Relaxed point defects in InAsO4 (Cmcm)

Each is one defect in a periodic cell, named by the atoms that it adds and removes. Nearby atoms may have rearranged, and its site needn't be the most stable one. Unless it was free, the lattice is the bulk crystal's, which may come from another functional.

In in place of one O atom (As16In17O63, charge +5), loosely relaxed in r2SCAN:
96
Lattice="11.1738 0 0 5.5869 -8.2006 -6.8627 5.5869 8.2006 -6.8627" pbc="T T T"
O 20.935 0.148 -12.081
As 14.067 -1.243 -11.97
As 19.558 -1.05 -12.04
O 12.698 -0.184 -11.981
O 15.457 -0.223 -11.985
O 18.145 -0.087 -12.017
O 11.034 2.063 -10.795
O 19.644 -1.878 -10.598
O 14.071 -2.038 -10.504
O 16.661 2.074 -10.518
In 19.52 -3.997 -10.361
In 16.784 -0.045 -10.265
In 11.495 0.117 -10.209
O 8.345 1.986 -10.156
In 19.233 4.054 -10.243
O 11.23 -1.952 -10.121
In 14.172 3.931 -10.124
O 16.829 -2.111 -9.884
O 13.807 1.903 -9.932
O 12.52 -3.92 -8.698
O 9.795 -3.844 -8.737
As 11.178 -2.822 -8.707
O 9.857 0.197 -8.671
As 8.446 1.171 -8.672
O 9.732 4.275 -8.709
O 7.051 0.153 -8.609
O 12.588 4.194 -8.607
As 11.181 5.168 -8.635
O 6.994 -4.004 -8.545
As 16.761 -3.024 -8.498
O 15.447 0.182 -8.497
O 6.955 4.281 -8.485
O 15.388 4.308 -8.452
As 16.765 5.338 -8.48
O 15.304 -3.906 -8.427
O 12.663 0.094 -8.398
As 14.021 1.151 -8.427
O 8.334 -6.294 -7.243
O 11.253 -2.098 -7.186
O 8.435 2.024 -7.237
O 11.221 6.082 -7.249
In 8.583 -4.241 -7.061
O 16.878 -2.12 -7.009
O 14.068 2.061 -7.036
O 16.803 6.17 -7.037
O 14.083 -6.196 -6.871
In 13.581 -4.066 -6.918
In 11.065 -0.001 -6.881
In 5.734 0.159 -6.902
In 11.149 8.142 -6.861
In 8.427 4.09 -6.849
In 13.953 4.165 -6.804
O 5.613 -6.182 -6.648
O 11.16 -6.134 -6.639
O 8.387 -2.221 -6.596
O 11.217 2.056 -6.592
O 5.673 2.171 -6.572
O 8.453 6.187 -6.596
O 14.028 6.284 -6.597
O 14.176 -2.083 -6.484
As 4.533 -6.163 -5.363
As 11.052 -5.38 -5.15
O 9.564 -4.479 -5.167
O 15.092 -4.483 -5.232
As 8.419 -1.371 -5.157
O 12.554 3.974 -5.151
O 12.352 -4.237 -5.138
In 4.974 -2.606 -5.129
As 13.888 -1.08 -5.142
O 6.957 -0.421 -5.142
O 4.3 -0.328 -5.126
O 9.749 -0.293 -5.134
O 12.51 -0.152 -5.137
As 11.201 2.899 -5.148
As 5.628 3.027 -5.134
O 9.788 3.881 -5.143
O 4.22 4.006 -5.14
O 7.048 3.998 -5.133
O 14.183 -2.147 -3.843
O 8.342 -2.267 -3.749
O 11.207 2.065 -3.695
O 5.701 2.167 -3.697
In 11.083 0.012 -3.404
In 5.82 0.159 -3.354
In 8.444 4.072 -3.433
O 2.907 2.091 -3.279
O 5.699 -2.107 -3.249
O 11.22 -2.084 -3.108
O 8.461 2.033 -2.928
O 12.735 0.082 -1.935
As 2.9 1.171 -1.896
O 4.317 0.187 -1.818
O 9.9 0.147 -1.582
O 7.093 0.18 -1.582
As 8.521 1.14 -1.525
In 0.469 -0.011 -0.105

In in place of one O atom (As16In17O63, charge +4, atomic moments summing to 0.8 μB), loosely relaxed in r2SCAN:
96
Lattice="11.1738 0 0 5.5869 -8.2006 -6.8627 5.5869 8.2006 -6.8627" pbc="T T T"
As 14.085 -1.231 -12.005
As 19.637 -1.142 -12.019
O 12.721 -0.178 -12.001
O 15.497 -0.239 -12.008
O 9.873 -0.092 -12.019
O 18.237 -0.125 -12.017
O 11.135 2.078 -10.668
O 19.602 -1.978 -10.571
O 14.073 -2.034 -10.538
O 16.712 2.056 -10.529
In 16.84 -0.059 -10.304
In 19.281 4.125 -10.259
In 11.469 0.06 -10.246
O 11.217 -2.004 -10.103
O 8.373 2.044 -10.099
In 14.168 3.925 -10.129
O 13.866 1.896 -9.955
O 16.838 -2.125 -9.93
O 9.8 -3.895 -8.707
O 12.539 -3.917 -8.672
As 11.175 -2.859 -8.681
O 9.851 0.192 -8.651
O 9.738 4.298 -8.696
O 7.069 0.16 -8.619
As 8.46 1.189 -8.645
O 12.585 4.197 -8.618
As 11.188 5.188 -8.62
O 6.989 -4.007 -8.532
O 15.313 -3.89 -8.464
As 16.769 -3.01 -8.526
O 15.466 0.171 -8.531
As 14.031 1.123 -8.462
O 6.963 4.298 -8.508
O 15.396 4.293 -8.463
As 16.762 5.341 -8.492
O 12.668 0.072 -8.434
O 8.311 -6.299 -7.198
O 11.214 -2.107 -7.172
O 8.41 2.019 -7.194
O 11.233 6.074 -7.217
O 13.975 -6.128 -7.055
O 16.855 -2.066 -7.068
O 14.054 2.022 -7.058
O 16.799 6.179 -7.058
In 8.578 -4.262 -7.034
In 13.671 -4.044 -6.908
In 11.089 -0.012 -6.89
In 5.74 0.179 -6.936
In 8.423 4.095 -6.86
In 11.238 8.141 -6.854
In 13.942 4.125 -6.816
O 11.141 -6.144 -6.629
O 8.341 -2.25 -6.578
O 11.187 2.045 -6.6
O 5.66 2.182 -6.586
O 8.47 6.179 -6.618
O 14.014 6.214 -6.598
O 5.577 -6.137 -6.513
O 14.132 -2.017 -6.514
As 4.516 -6.082 -5.173
O 9.602 -4.465 -5.151
O 15.186 -4.296 -5.164
As 8.408 -1.377 -5.154
As 11.181 2.885 -5.154
O 9.784 3.886 -5.155
O 12.556 3.924 -5.153
As 11.089 -5.376 -5.148
O 12.394 -4.238 -5.145
In 5.067 -2.511 -5.133
As 13.885 -1.052 -5.149
O 6.925 -0.45 -5.148
O 4.301 -0.295 -5.143
O 9.741 -0.31 -5.144
O 12.503 -0.117 -5.139
As 5.618 3.037 -5.147
O 4.198 3.989 -5.147
O 7.029 4.014 -5.15
O 8.318 -2.278 -3.751
O 14.151 -2.045 -3.805
O 11.187 2.06 -3.697
O 5.667 2.187 -3.705
In 13.926 4.136 -3.482
In 11.085 0.009 -3.393
In 5.761 0.185 -3.355
In 8.428 4.083 -3.444
O 5.687 -2.057 -3.207
O 2.879 2.035 -3.234
O 11.192 -2.088 -3.126
O 8.417 2.01 -3.095
O 12.678 0.079 -1.859
O 4.298 0.176 -1.773
As 2.866 1.134 -1.832
O 7.075 0.168 -1.658
O 9.855 0.197 -1.625
As 8.467 1.196 -1.635
In 0.315 0.035 -0.042
